Relaxed structures from a DFT study of Ag on In's site in free-standing monolayer InSe

They can include metastable forms and reference structures, such as a clean host or a free molecule. Learned potentials proposed many of the starting structures, and made any amorphous part.

A slab (AgIn71Se72, charge +1, net moment 1 μB), relaxed in HSE06:
144
Lattice="24.2335 0 0 -12.1167 20.9868 0 0 0 21" pbc="T T F"
Se 10.001 19.754 7.526
Se 7.982 16.209 7.572
Se 5.914 19.789 7.59
Se 20.201 2.456 7.746
Se 3.968 16.281 7.704
Se 12.23 16.258 7.707
Se 12.07 2.333 7.824
Se 16.119 2.356 7.754
Se 10.066 5.811 7.847
Se 14.116 5.835 7.804
Se 18.168 5.866 7.789
Se -4.03 9.335 7.817
Se 8.056 9.285 7.823
Se 12.111 9.307 7.803
Se 16.157 9.327 7.803
Se -6.046 12.827 7.815
Se -2.028 12.819 7.832
Se 1.992 12.79 7.806
Se 6.026 12.764 7.764
Se 10.101 12.781 7.752
Se 14.164 12.798 7.787
Se -0.043 16.316 7.806
Se 1.951 19.822 7.763
Se 8.018 2.323 7.911
Se -2.002 5.832 7.879
Se 6.021 5.782 7.911
Se -0.001 9.291 7.872
Se 4.012 9.271 7.859
Se -8.066 16.335 7.87
Se -4.071 16.34 7.87
Se -2.082 19.826 7.859
Se 3.969 2.292 8.039
Se 1.984 5.729 7.984
Se -6.163 19.84 7.979
Se -0.046 2.214 8.215
Se -10.222 19.836 8.211
In 20.072 0.004 8.663
In 10.049 17.355 8.667
In 6.015 17.45 8.864
In 16.092 0.01 8.972
In 14.1 3.505 9.049
In 18.12 3.535 9.014
In 10.086 10.46 9.047
In 8.057 13.936 8.968
In 12.122 13.934 9.005
In 4.022 13.968 9.012
In 1.993 17.483 9.012
In 12.077 0.002 9.073
In 10.067 3.491 9.117
In 8.057 6.973 9.117
In 12.097 6.985 9.075
In 16.136 7.002 9.057
In 20.179 7.017 9.077
In -6.059 10.493 9.062
In -2.02 10.493 9.096
In 2.014 10.481 9.104
In 6.042 10.458 9.073
In 14.132 10.473 9.056
In -4.04 13.991 9.094
In -0.006 13.987 9.07
In 16.166 13.968 9.072
In -2.034 17.489 9.103
In 11.779 20.788 9.14
In 6.032 3.483 9.217
In 22.14 3.562 9.199
In -0.005 6.995 9.185
In 4.019 6.967 9.165
In 14.142 17.379 9.183
In -6.066 17.484 9.179
In -4.076 20.982 9.164
In 4.025 0.019 9.374
In 2.032 3.477 9.379
In 20.199 0.148 11.469
In 10.227 17.399 11.458
Se 10.709 20.177 11.565
In 6.106 17.507 11.66
In 16.207 0.018 11.773
In 14.13 3.502 11.85
In 18.149 3.53 11.816
In 10.098 10.488 11.848
In 4.071 14.019 11.811
In 8.121 14.033 11.771
In 12.129 13.964 11.809
In 2.06 17.501 11.811
In 12.16 0.004 11.873
In 10.099 3.498 11.918
In -4.056 7.044 11.875
In 8.08 6.998 11.918
In 12.111 6.993 11.875
In 16.144 6.999 11.858
In -6.057 10.496 11.862
In -2.011 10.514 11.896
In 2.041 10.526 11.904
In 6.085 10.53 11.873
In 14.131 10.485 11.856
In -8.047 13.955 11.871
In -4.019 13.989 11.894
In 0.027 14.007 11.87
In -1.983 17.491 11.902
In 6.055 3.496 12.021
In -2.018 3.603 11.992
In 0.006 7.04 11.986
In 4.062 7.042 11.963
In -10.021 17.428 11.975
In -6.023 17.472 11.98
In -3.992 20.983 11.962
In 2.019 3.555 12.172
In -8.034 20.958 12.166
Se 8.205 16.473 12.887
Se 6.251 19.853 12.873
Ag 0.491 0.29 13.047
Se 20.175 2.256 13.009
Se 12.036 16.345 13.022
Se 4.141 16.382 13.014
Se 12.145 2.328 13.135
Se 16.172 2.317 13.068
Se 14.139 5.823 13.117
Se 18.17 5.825 13.109
Se 12.112 9.335 13.116
Se 16.153 9.328 13.111
Se -4.048 9.358 13.14
Se 8.09 9.354 13.135
Se -6.04 12.806 13.138
Se -1.986 12.846 13.14
Se 10.094 12.85 13.063
Se 14.126 12.827 13.102
Se 2.072 12.88 13.116
Se 6.116 12.907 13.067
Se 0.072 16.342 13.115
Se 2.116 19.828 13.069
Se 8.111 2.33 13.217
Se 10.11 5.837 13.159
Se -2.075 5.935 13.212
Se 6.074 5.86 13.217
Se 0.013 9.394 13.181
Se 4.076 9.401 13.167
Se -8.024 16.228 13.205
Se -3.98 16.303 13.177
Se -1.941 19.816 13.165
Se 2.047 5.955 13.281
Se -5.943 19.781 13.278
Se 4.064 2.345 13.355
Se -0.079 2.676 13.474
Se -9.854 19.577 13.453

A slab (AgIn71Se72, charge -1, net moment 1 μB), relaxed in r2SCAN+rVV10:
144
Lattice="24.0428 0 0 -12.0214 20.8217 0 0 0 21" pbc="T T F"
Se 3.992 2.308 7.846
Se 8.006 2.313 7.821
Se 12.022 2.316 7.808
Se 16.036 2.313 7.823
Se 20.048 2.308 7.846
Se -1.998 5.776 7.832
Se 1.999 5.775 7.835
Se 6.005 5.78 7.821
Se 10.016 5.784 7.806
Se 14.027 5.783 7.807
Se 18.038 5.779 7.822
Se 0.001 9.243 7.83
Se -4.005 9.252 7.812
Se 4.006 9.252 7.813
Se 8.015 9.254 7.81
Se 12.021 9.258 7.807
Se 16.027 9.254 7.809
Se -6.009 12.724 7.807
Se -2.003 12.724 7.813
Se 2.005 12.724 7.815
Se 6.011 12.726 7.813
Se 10.018 12.731 7.82
Se 14.022 12.731 7.82
Se -8.017 16.201 7.821
Se -4.014 16.2 7.825
Se 0.001 16.195 7.813
Se 4.016 16.199 7.83
Se 8.018 16.202 7.831
Se 12.019 16.211 7.842
Se -6.018 19.666 7.825
Se -2.003 19.665 7.808
Se 2.006 19.664 7.811
Se 6.019 19.665 7.83
Se 0.001 2.285 7.963
Se -10.037 19.677 7.953
Se 10.041 19.678 7.955
In 12.022 -0.001 9.081
In 5.994 3.463 9.104
In 10.014 3.468 9.083
In 14.029 3.469 9.086
In 18.046 3.463 9.106
In -3.998 6.938 9.097
In 0 6.927 9.12
In 4 6.938 9.098
In 8.01 6.938 9.084
In 12.021 6.942 9.078
In 16.033 6.939 9.085
In -6.009 10.411 9.081
In -2.003 10.409 9.091
In 2.004 10.409 9.093
In 6.01 10.411 9.084
In 10.018 10.416 9.085
In 14.025 10.416 9.085
In -8.01 13.89 9.089
In -4.009 13.881 9.088
In 0 13.882 9.088
In 4.01 13.881 9.093
In 8.012 13.889 9.097
In 12.02 13.898 9.102
In -6.024 17.359 9.108
In -2.004 17.354 9.089
In 2.005 17.353 9.092
In 6.022 17.359 9.119
In -4.012 20.815 9.091
In 4.013 20.816 9.097
In 4.024 0.006 9.165
In 20.019 0.008 9.164
In 2.019 3.48 9.171
In 22.024 3.48 9.17
In 10.015 17.334 9.163
In 14.027 17.331 9.159
In -12.02 20.817 9.349
In 12.022 0 11.865
In -1.978 3.467 11.948
In 5.992 3.459 11.889
In 10.016 3.47 11.867
In 14.029 3.469 11.869
In 18.05 3.461 11.891
In -4.002 6.946 11.882
In 0 6.93 11.909
In 4.002 6.945 11.883
In 8.012 6.938 11.867
In 12.022 6.942 11.862
In 16.031 6.94 11.869
In -6.011 10.411 11.864
In -2.006 10.411 11.875
In 2.005 10.411 11.877
In 6.01 10.411 11.868
In 10.018 10.415 11.869
In 14.025 10.416 11.869
In -8.008 13.884 11.874
In -4.009 13.88 11.872
In 0 13.882 11.872
In 4.008 13.88 11.877
In 8.009 13.884 11.881
In 12.022 13.906 11.886
In -10.007 17.37 11.936
In -6.02 17.357 11.897
In -2.002 17.354 11.873
In 2.004 17.354 11.876
In 6.023 17.357 11.907
In 10.01 17.38 11.943
In -8.021 20.806 11.943
In -4.004 20.817 11.876
In 4.006 20.816 11.881
In 8.031 20.805 11.943
In 1.976 3.465 11.95
Ag 0.001 -0.001 12.068
Se 8.023 2.315 13.145
Se 12.021 2.315 13.14
Se 16.021 2.315 13.149
Se 6.017 5.789 13.148
Se 10.022 5.786 13.14
Se 14.022 5.786 13.141
Se 18.026 5.791 13.149
Se -4.014 9.267 13.15
Se 8.016 9.253 13.141
Se 12.022 9.252 13.141
Se 16.027 9.255 13.141
Se -6.006 12.714 13.146
Se -2.003 12.727 13.146
Se 2.001 12.727 13.149
Se 10.017 12.719 13.147
Se 14.028 12.721 13.144
Se -3.997 16.189 13.146
Se -0.001 16.193 13.147
Se -1.991 19.666 13.147
Se 1.99 19.666 13.15
Se 4.021 2.319 13.194
Se 20.024 2.321 13.192
Se -0.001 2.376 13.189
Se -2.022 5.825 13.186
Se 2.022 5.824 13.186
Se -0.001 9.269 13.153
Se 4.013 9.266 13.151
Se 6.005 12.714 13.151
Se -7.987 16.159 13.178
Se 3.997 16.189 13.152
Se 7.992 16.161 13.184
Se 12.025 16.184 13.188
Se -9.959 19.633 13.171
Se 9.963 19.637 13.185
Se -5.965 19.66 13.179
Se 5.968 19.662 13.183

A slab (AgIn71Se72, charge -1, net moment 1 μB), relaxed in HSE06:
144
Lattice="24.2335 0 0 -12.1167 20.9868 0 0 0 21" pbc="T T F"
Se 8.072 2.331 7.834
Se 12.117 2.333 7.822
Se 16.162 2.33 7.834
Se -2.015 5.824 7.847
Se 2.016 5.824 7.848
Se 6.054 5.825 7.836
Se 10.096 5.829 7.821
Se 14.138 5.828 7.821
Se 18.18 5.825 7.834
Se -4.037 9.326 7.824
Se 0.001 9.318 7.842
Se 4.038 9.326 7.826
Se 8.078 9.326 7.822
Se 12.117 9.328 7.82
Se 16.156 9.326 7.82
Se -6.057 12.825 7.82
Se -2.019 12.824 7.826
Se 2.02 12.824 7.828
Se 6.058 12.825 7.824
Se 10.099 12.83 7.83
Se 14.135 12.83 7.829
Se -8.079 16.328 7.839
Se -4.045 16.327 7.837
Se 0.001 16.323 7.826
Se 4.046 16.326 7.839
Se 8.08 16.328 7.841
Se -6.064 19.822 7.843
Se -2.02 19.821 7.823
Se 2.021 19.82 7.824
Se 6.065 19.821 7.843
Se 4.028 2.327 7.863
Se 20.206 2.326 7.861
Se 12.117 16.336 7.854
Se 0.001 2.319 7.964
Se -10.107 19.828 7.96
Se 10.109 19.828 7.959
In 12.117 -0.001 9.074
In 6.047 3.491 9.099
In 10.094 3.495 9.077
In 14.14 3.495 9.077
In 18.187 3.491 9.098
In -4.033 6.994 9.089
In 0 6.984 9.112
In 4.033 6.994 9.091
In 8.074 6.993 9.078
In 12.117 6.995 9.072
In 16.16 6.993 9.077
In -6.057 10.494 9.073
In -2.02 10.491 9.083
In 2.021 10.491 9.084
In 6.058 10.493 9.076
In 10.097 10.497 9.075
In 14.137 10.497 9.074
In -8.075 13.996 9.082
In -4.04 13.991 9.079
In 0 13.991 9.079
In 4.041 13.991 9.083
In 8.076 13.996 9.085
In 12.117 14.005 9.091
In -6.067 17.495 9.104
In -2.02 17.491 9.08
In 2.021 17.49 9.082
In 6.068 17.494 9.107
In -4.042 20.982 9.087
In 4.043 20.982 9.087
In 4.061 0.008 9.16
In 20.174 0.008 9.159
In 2.037 3.512 9.165
In 22.197 3.512 9.163
In 10.094 17.466 9.155
In 14.14 17.465 9.154
In 0 -0.001 9.294
In 12.117 -0.001 11.872
In 6.04 3.487 11.898
In 10.094 3.496 11.875
In 14.139 3.496 11.875
In 18.193 3.487 11.897
In -4.035 7.003 11.887
In 0 6.989 11.915
In 4.035 7.002 11.889
In 8.075 6.993 11.876
In 12.117 6.995 11.87
In 16.158 6.994 11.874
In -6.058 10.494 11.87
In -2.021 10.494 11.881
In 2.021 10.494 11.883
In 6.058 10.494 11.874
In 10.098 10.496 11.873
In 14.136 10.497 11.872
In -8.07 13.992 11.881
In -4.039 13.989 11.878
In 0 13.991 11.878
In 4.039 13.989 11.882
In 8.07 13.991 11.884
In 12.117 14.012 11.89
In -10.083 17.513 11.948
In -6.064 17.493 11.908
In -2.018 17.49 11.879
In 2.018 17.49 11.881
In 6.064 17.492 11.91
In 10.084 17.513 11.948
In -4.035 20.979 11.885
In 4.035 20.98 11.886
In -1.993 3.499 11.957
In 1.993 3.498 11.959
In -8.09 20.964 11.954
In 8.091 20.964 11.953
Ag -0.001 0.003 12.109
Se 8.086 2.332 13.132
Se 12.117 2.332 13.125
Se 16.148 2.332 13.132
Se 6.064 5.836 13.134
Se 10.1 5.831 13.126
Se 14.134 5.831 13.125
Se 18.17 5.836 13.133
Se -4.046 9.341 13.134
Se 0 9.345 13.138
Se 4.046 9.341 13.136
Se 8.08 9.327 13.125
Se 12.117 9.325 13.124
Se 16.155 9.327 13.124
Se -6.051 12.814 13.131
Se -2.018 12.827 13.132
Se 2.017 12.827 13.134
Se 6.052 12.814 13.134
Se 10.095 12.818 13.128
Se 14.14 12.819 13.127
Se -4.025 16.315 13.133
Se 0 16.32 13.132
Se 4.025 16.315 13.136
Se -2.005 19.82 13.133
Se 2.005 19.82 13.134
Se 4.051 2.338 13.177
Se 20.182 2.338 13.175
Se -0.001 2.413 13.18
Se -2.039 5.876 13.17
Se 2.039 5.876 13.171
Se -8.048 16.284 13.162
Se 8.049 16.284 13.164
Se 12.117 16.309 13.167
Se -10.029 19.781 13.173
Se -6.009 19.813 13.167
Se 6.01 19.814 13.166
Se 10.028 19.78 13.174

A slab (AgIn71Se72, charge -2), relaxed in r2SCAN+rVV10:
144
Lattice="24.0428 0 0 -12.0214 20.8217 0 0 0 21" pbc="T T F"
Se 0 2.292 7.726
Se -10.036 19.675 7.724
Se 10.036 19.676 7.723
Se 3.979 2.297 7.817
Se 8.003 2.314 7.766
Se 12.021 2.314 7.765
Se 16.039 2.314 7.766
Se 20.062 2.298 7.814
Se -2 5.762 7.797
Se 2 5.762 7.797
Se 6.004 5.775 7.766
Se 10.015 5.783 7.761
Se 14.027 5.783 7.761
Se 18.038 5.775 7.766
Se -4.006 9.249 7.765
Se -0.001 9.246 7.771
Se 4.005 9.249 7.766
Se 8.014 9.255 7.765
Se 12.021 9.257 7.761
Se 16.028 9.254 7.764
Se -6.015 12.729 7.765
Se -2.006 12.724 7.77
Se 2.005 12.724 7.77
Se 6.014 12.729 7.766
Se 10.022 12.734 7.766
Se 14.019 12.734 7.765
Se -8.031 16.209 7.795
Se -4.015 16.199 7.772
Se 0 16.198 7.77
Se 4.013 16.199 7.772
Se 8.03 16.208 7.796
Se 12.021 16.225 7.814
Se -6.031 19.673 7.797
Se -2.01 19.667 7.766
Se 2.009 19.667 7.766
Se 6.03 19.672 7.796
In 10.005 3.463 9.035
In 14.037 3.463 9.035
In -3.995 6.925 9.047
In 3.994 6.925 9.048
In 8.001 6.934 9.035
In 12.021 6.941 9.031
In 16.041 6.934 9.034
In -6.006 10.414 9.035
In -2.002 10.403 9.041
In 2.001 10.403 9.042
In 6.005 10.414 9.036
In 10.017 10.425 9.035
In 14.025 10.426 9.035
In -8.022 13.9 9.046
In -4.014 13.887 9.042
In -0.001 13.882 9.04
In 4.013 13.887 9.042
In 8.021 13.9 9.048
In -2.012 17.355 9.042
In 2.011 17.355 9.042
In -4.028 20.819 9.048
In -0.001 20.816 9.035
In 4.027 20.819 9.048
In -1.929 3.416 9.088
In 1.927 3.416 9.089
In 5.979 3.453 9.052
In 18.063 3.453 9.051
In 0 6.922 9.064
In 12.021 13.916 9.051
In -10.027 17.444 9.086
In -6.028 17.361 9.063
In 6.026 17.361 9.063
In 10.026 17.444 9.083
In -8.1 20.782 9.089
In 8.099 20.783 9.085
In 0 -0.001 9.302
In 5.975 3.451 11.833
In 10.005 3.464 11.819
In 14.037 3.464 11.818
In 18.068 3.45 11.832
In -3.993 6.928 11.828
In 0 6.918 11.85
In 3.993 6.927 11.829
In 8.002 6.934 11.819
In 12.021 6.941 11.815
In 16.04 6.934 11.818
In -6.007 10.414 11.818
In -2.002 10.403 11.827
In 2.001 10.404 11.827
In 6.005 10.414 11.819
In 10.018 10.426 11.819
In 14.024 10.426 11.819
In -8.019 13.901 11.828
In -4.014 13.887 11.827
In -0.001 13.882 11.824
In 4.013 13.887 11.827
In 8.019 13.901 11.829
In 12.021 13.924 11.832
In -6.031 17.363 11.85
In -2.012 17.355 11.827
In 2.011 17.355 11.828
In 6.031 17.363 11.849
In -4.026 20.817 11.829
In 0 20.817 11.819
In 4.026 20.817 11.829
In -1.893 3.386 11.883
In 1.894 3.386 11.885
In -10.036 17.491 11.881
In 10.037 17.489 11.878
Ag -12.021 20.819 11.938
In -8.141 20.771 11.884
In 8.142 20.77 11.88
Se 3.997 2.308 13.104
Se 8.013 2.317 13.099
Se 12.021 2.316 13.087
Se 16.03 2.317 13.099
Se 20.047 2.308 13.102
Se -2.016 5.788 13.102
Se 2.016 5.788 13.103
Se 6.013 5.782 13.1
Se 10.019 5.785 13.088
Se 14.024 5.785 13.088
Se 18.03 5.782 13.099
Se -4.012 9.257 13.097
Se -0.001 9.261 13.105
Se 4.011 9.257 13.097
Se 8.015 9.254 13.087
Se 12.021 9.253 13.088
Se 16.027 9.254 13.086
Se -6.011 12.72 13.097
Se -2.005 12.724 13.095
Se 2.003 12.725 13.095
Se 6.01 12.72 13.097
Se 10.021 12.725 13.1
Se 14.022 12.725 13.098
Se -8.019 16.183 13.101
Se -4.002 16.192 13.105
Se 0 16.196 13.095
Se 4.002 16.192 13.105
Se 8.019 16.184 13.101
Se 12.022 16.209 13.1
Se -6.002 19.674 13.103
Se -1.999 19.668 13.098
Se 1.999 19.668 13.098
Se 6.003 19.674 13.101
Se 0 2.351 13.277
Se -9.984 19.647 13.277
Se 9.984 19.646 13.274

A slab (AgIn71Se72, charge -2), relaxed in HSE06:
144
Lattice="24.2335 0 0 -12.1167 20.9868 0 0 0 21" pbc="T T F"
Se 0 2.32 7.731
Se -10.109 19.827 7.744
Se 10.109 19.827 7.738
Se 4.013 2.315 7.823
Se 8.067 2.331 7.775
Se 12.116 2.332 7.771
Se 16.166 2.331 7.773
Se 20.22 2.316 7.819
Se -2.017 5.815 7.797
Se 2.018 5.814 7.799
Se 6.053 5.821 7.775
Se 10.095 5.829 7.769
Se 14.138 5.829 7.768
Se 18.181 5.821 7.773
Se -4.038 9.325 7.769
Se 0 9.322 7.777
Se 4.038 9.324 7.77
Se 8.078 9.328 7.772
Se 12.117 9.33 7.77
Se 16.155 9.328 7.772
Se -6.061 12.829 7.771
Se -2.021 12.825 7.774
Se 2.021 12.825 7.775
Se 6.061 12.828 7.772
Se 10.103 12.835 7.777
Se 14.131 12.836 7.777
Se -8.091 16.334 7.805
Se -4.045 16.326 7.779
Se 0 16.325 7.775
Se 4.045 16.326 7.778
Se 8.091 16.333 7.803
Se 12.118 16.355 7.828
Se -6.074 19.826 7.803
Se -2.023 19.821 7.771
Se 2.023 19.821 7.77
Se 6.073 19.826 7.8
In 6.027 3.48 9.039
In 10.085 3.491 9.021
In 14.148 3.491 9.02
In 18.207 3.48 9.036
In -4.026 6.983 9.03
In 0 6.978 9.045
In 4.026 6.983 9.032
In 8.065 6.989 9.021
In 12.117 6.996 9.018
In 16.168 6.989 9.02
In -6.053 10.496 9.02
In -2.018 10.486 9.025
In 2.018 10.486 9.025
In 6.053 10.496 9.021
In 10.097 10.508 9.022
In 14.137 10.508 9.022
In -8.083 14.009 9.034
In -4.044 13.996 9.026
In 0 13.991 9.024
In 4.045 13.996 9.026
In 8.083 14.009 9.034
In 12.117 14.028 9.042
In -2.026 17.491 9.026
In 2.026 17.491 9.025
In 6.074 17.498 9.048
In -4.056 20.982 9.033
In 0 20.981 9.019
In 4.056 20.982 9.031
In -1.945 3.45 9.065
In 1.945 3.449 9.068
In -6.073 17.498 9.05
In -10.102 17.577 9.079
In 10.102 17.578 9.075
In -8.156 20.947 9.077
In 8.156 20.947 9.071
In -0.001 0.002 9.322
In 6.023 3.477 11.834
In 10.086 3.491 11.819
In 14.148 3.491 11.818
In 18.21 3.477 11.831
In -4.026 6.988 11.826
In 0 6.977 11.846
In 4.026 6.988 11.827
In 8.066 6.989 11.819
In 12.117 6.996 11.816
In 16.167 6.989 11.818
In -6.053 10.496 11.818
In -2.018 10.487 11.824
In 2.018 10.488 11.825
In 6.053 10.496 11.819
In 10.097 10.507 11.82
In 14.136 10.507 11.82
In -8.078 14.006 11.83
In -4.043 13.995 11.826
In 0 13.991 11.822
In 4.043 13.995 11.826
In 8.078 14.006 11.83
In 12.117 14.033 11.837
In -2.024 17.491 11.826
In 2.025 17.491 11.825
In 6.074 17.498 11.849
In -4.051 20.98 11.828
In 0 20.981 11.817
In 4.052 20.98 11.826
In -1.918 3.429 11.875
In 1.919 3.429 11.878
In -6.073 17.498 11.851
In -10.103 17.612 11.889
In 10.105 17.611 11.885
In -8.187 20.93 11.887
In 8.188 20.931 11.881
Ag -12.115 20.982 12.011
Se 4.028 2.326 13.081
Se 8.079 2.333 13.077
Se 12.117 2.333 13.064
Se 16.156 2.333 13.075
Se 20.205 2.326 13.077
Se -2.033 5.844 13.079
Se 2.033 5.844 13.081
Se 6.059 5.829 13.077
Se 10.098 5.83 13.067
Se 14.136 5.83 13.066
Se 18.174 5.829 13.075
Se -4.043 9.334 13.075
Se 0 9.337 13.08
Se 4.043 9.334 13.076
Se 8.078 9.327 13.066
Se 12.117 9.326 13.068
Se 16.155 9.326 13.065
Se -6.054 12.817 13.077
Se -2.018 12.825 13.073
Se 2.019 12.825 13.073
Se 6.055 12.818 13.077
Se 10.098 12.824 13.079
Se 14.135 12.824 13.079
Se -8.069 16.301 13.087
Se -4.028 16.317 13.083
Se 0.001 16.322 13.073
Se 4.03 16.318 13.082
Se 8.071 16.303 13.085
Se 12.117 16.335 13.086
Se -6.035 19.825 13.086
Se -2.01 19.822 13.076
Se 2.012 19.822 13.076
Se 6.037 19.826 13.082
Se -0.001 2.408 13.253
Se -10.027 19.781 13.269
Se 10.028 19.782 13.262

A slab (AgIn71Se72, charge +2), relaxed in HSE06:
144
Lattice="24.2335 0 0 -12.1167 20.9868 0 0 0 21" pbc="T T F"
Se 10.22 19.613 7.216
Se 8.014 16.147 7.349
Se 5.743 19.684 7.356
Se 12.298 16.201 7.545
Se 3.923 16.223 7.556
Se 1.962 12.739 7.741
Se 6.015 12.728 7.663
Se 10.126 12.748 7.659
Se 14.203 12.753 7.729
Se -0.06 16.297 7.728
Se 1.944 19.836 7.674
Se 12.083 2.346 7.8
Se 16.181 2.425 7.786
Se 10.078 5.811 7.817
Se 14.15 5.835 7.835
Se 3.995 9.243 7.821
Se 8.06 9.267 7.764
Se 12.134 9.286 7.761
Se 16.196 9.272 7.821
Se -6.028 12.782 7.792
Se -2.04 12.771 7.81
Se -8.054 16.323 7.807
Se -4.074 16.322 7.822
Se -2.088 19.828 7.804
In 8.004 20.648 7.798
Se 8.012 2.327 7.878
Se 18.233 5.741 7.946
Se 6.011 5.779 7.887
Se -4.024 9.235 7.906
Se -0.032 9.224 7.902
Se -6.174 19.845 7.934
Se 3.937 2.304 8.05
Se -2.056 5.675 8.082
Se 1.954 5.704 8.057
Se -0.109 2.278 8.231
Se -10.23 19.837 8.154
In 10.102 17.194 8.52
In 6.025 17.294 8.658
In 8.063 13.895 8.834
In 16.034 0.049 8.909
In 4.003 13.92 8.911
In 12.154 13.908 8.91
In 1.982 17.468 8.901
In 12.059 -0.002 9.023
In 6.039 10.434 9.008
In 10.094 10.441 8.984
In 14.148 10.449 9.03
In -8.049 13.959 9.023
In -0.015 13.969 9.013
In -2.041 17.482 9.044
In 11.785 20.823 9.027
In 10.054 3.496 9.089
In 14.067 3.515 9.071
In 8.057 6.969 9.081
In 12.093 6.989 9.064
In 16.158 6.987 9.118
In 2.006 10.449 9.081
In -6.047 10.478 9.091
In -2.021 10.474 9.129
In -4.038 13.98 9.065
In 14.14 17.349 9.12
In -6.066 17.481 9.131
In -4.085 20.98 9.125
Se 20.144 1.812 9.21
In 6.031 3.485 9.2
In 4.026 6.964 9.167
In -0.015 6.972 9.274
In 20.185 6.976 9.263
In 4.031 0.013 9.365
In 17.873 3.6 9.396
In 2.05 3.46 9.467
In -1.824 3.619 9.674
In 10.186 17.367 11.296
Se 10.517 20.222 11.33
In 6.146 17.489 11.436
In 20.32 0.485 11.571
In 8.118 14.037 11.644
In 16.166 0.084 11.702
In 4.084 14.041 11.709
In 12.127 14.014 11.717
In 2.063 17.514 11.698
In 12.149 0.009 11.825
In 6.091 10.536 11.808
In 10.098 10.502 11.784
In 14.117 10.519 11.829
In -8.052 13.992 11.822
In 0.035 14.026 11.812
In -1.983 17.5 11.844
In 10.087 3.508 11.89
In 14.11 3.517 11.883
In 8.081 7.01 11.884
In 12.097 7.015 11.865
In 16.135 7.047 11.928
In -6.062 10.536 11.889
In -1.997 10.55 11.928
In 2.065 10.556 11.88
In -4.018 14.01 11.866
In -10.04 17.494 11.91
In -6.031 17.488 11.935
In -4.001 20.984 11.925
In 6.063 3.504 12.004
In 4.081 7.059 11.964
In -4.045 7.082 12.061
In 0.031 7.089 12.081
In 18.094 3.631 12.184
In -8.054 20.954 12.158
In 2.014 3.532 12.283
In -1.868 3.688 12.463
Se 6.34 19.939 12.518
Se 8.183 16.495 12.751
Ag 0.311 0.269 12.95
Se 4.196 16.448 12.857
Se 11.986 16.403 12.917
Se 6.126 12.936 12.965
Se 10.087 12.888 12.957
Se 14.101 12.876 13.039
Se 0.101 16.371 13.037
Se 2.135 19.826 12.987
Se 12.123 2.319 13.115
Se 10.104 5.844 13.136
Se 14.118 5.84 13.134
Se 4.099 9.433 13.141
Se 8.095 9.378 13.081
Se 12.1 9.364 13.086
Se 16.127 9.388 13.133
Se -6.05 12.859 13.124
Se -1.969 12.9 13.124
Se 2.103 12.932 13.053
Se -8.053 16.264 13.14
Se -3.976 16.327 13.131
Se -1.935 19.818 13.117
Se 8.118 2.328 13.188
Se 16.091 2.268 13.181
Se 6.094 5.87 13.201
Se -4.046 9.443 13.208
Se 0.05 9.466 13.211
Se -5.941 19.785 13.241
Se 20.189 2.39 13.302
Se 2.087 5.976 13.31
Se 18.13 5.96 13.333
Se 4.11 2.336 13.36
Se -9.921 19.626 13.377
Se -2.032 6.09 13.45
Se 0.066 2.648 13.784
